Relaxed structures: GaAs0.5Sb0.5/Al0.3125Ga0.6875As0.375Sb0.625 on InP(001)

Each layer is strained to the substrate's lattice, and an alloy is one quasirandom cell.

A superlattice of the two layers (Al6As25Ga42Sb23), relaxed in r2SCAN:
96
Lattice="8.3226 0 0 0 8.3226 0 0 0 35.6333" pbc="T T T"
Ga 4.142 0.01 0.74
Ga 8.263 4.052 0.698
Ga 4.217 4.157 0.679
Ga 0.016 0.095 0.761
As 6.243 0.028 2.118
As 6.243 4.129 2.118
As 2.073 0.038 2.17
Sb 2.075 4.14 2.212
Ga 6.307 6.246 3.476
Ga 6.228 2.071 3.564
Ga 1.986 6.365 3.61
Ga 2.091 1.973 3.7
As 4.199 2.034 5.038
As 8.283 2.048 5.003
As 8.27 6.28 4.995
Sb 4.186 6.27 5.054
Ga 8.31 4.162 6.342
Ga 8.222 0.007 6.448
Ga 4.163 4.037 6.464
Ga 4.272 0.107 6.573
Sb 2.05 0.034 8.008
As 6.285 0.044 7.988
Sb 2.039 4.121 7.996
Sb 6.274 4.134 7.994
Ga 6.246 6.363 9.413
Ga 6.347 1.976 9.528
Ga 2.083 6.238 9.541
Ga 1.959 2.077 9.654
Sb 4.199 2.049 11.075
As 8.268 2.036 11.078
Sb 4.212 6.28 11.073
Sb 8.278 6.268 11.058
Ga 8.201 4.053 12.496
Ga 8.306 0.09 12.612
Ga 4.309 4.161 12.613
Ga 4.172 0.007 12.723
As 2.04 0.041 14.032
Sb 2.054 4.142 13.974
As 6.281 0.026 14.085
As 6.298 4.132 14.081
Ga 6.359 6.247 15.448
Ga 1.964 6.333 15.42
Ga 2.065 2.013 15.516
Ga 6.266 2.073 15.532
As 0.032 2.068 16.94
As 4.136 2.064 16.887
As 0.033 6.26 16.936
Sb 4.135 6.255 16.892
Ga 4.062 4.049 18.343
Ga 0.102 4.157 18.327
Ga 0.083 0.008 18.353
Ga 4.089 0.11 18.375
As 2.089 0.029 19.829
As 2.089 4.134 19.828
Sb 6.235 4.131 19.823
Sb 6.242 0.032 19.861
Al 2.164 6.246 21.192
Ga 2.079 2.079 21.286
Ga 6.143 6.235 21.361
Ga 6.255 2.088 21.453
As 4.114 6.245 22.745
As 0.038 2.087 22.776
As 4.134 2.079 22.758
Sb 0.023 6.236 22.789
Al 4.146 4.164 24.138
Ga 4.147 0 24.164
Al 0.007 0.124 24.255
Al 0.009 4.037 24.273
Sb 2.112 0.039 25.815
Sb 6.205 0.036 25.829
Sb 2.123 4.123 25.815
Sb 6.198 4.123 25.831
Ga 2.083 6.24 27.33
Ga 6.242 6.241 27.392
Al 2.204 2.084 27.467
Ga 6.122 2.08 27.504
Sb 4.126 6.238 28.948
Sb 0.023 2.081 28.971
As 4.128 2.083 28.978
Sb 0.041 6.239 28.961
Ga 4.071 0.098 30.445
Ga 4.083 4.062 30.46
Ga 0.114 0.001 30.559
Ga 0.104 4.158 30.571
As 2.134 0.028 31.996
Sb 6.214 0.026 31.967
As 2.133 4.13 31.997
Sb 6.215 4.133 32.011
Al 2.206 6.24 33.358
Ga 2.104 2.08 33.46
Ga 6.11 6.264 33.512
Ga 6.232 2.055 33.599
As 0.023 2.059 34.899
As 4.145 2.069 34.942
Sb 0.017 6.25 34.887
As 4.124 6.256 34.943
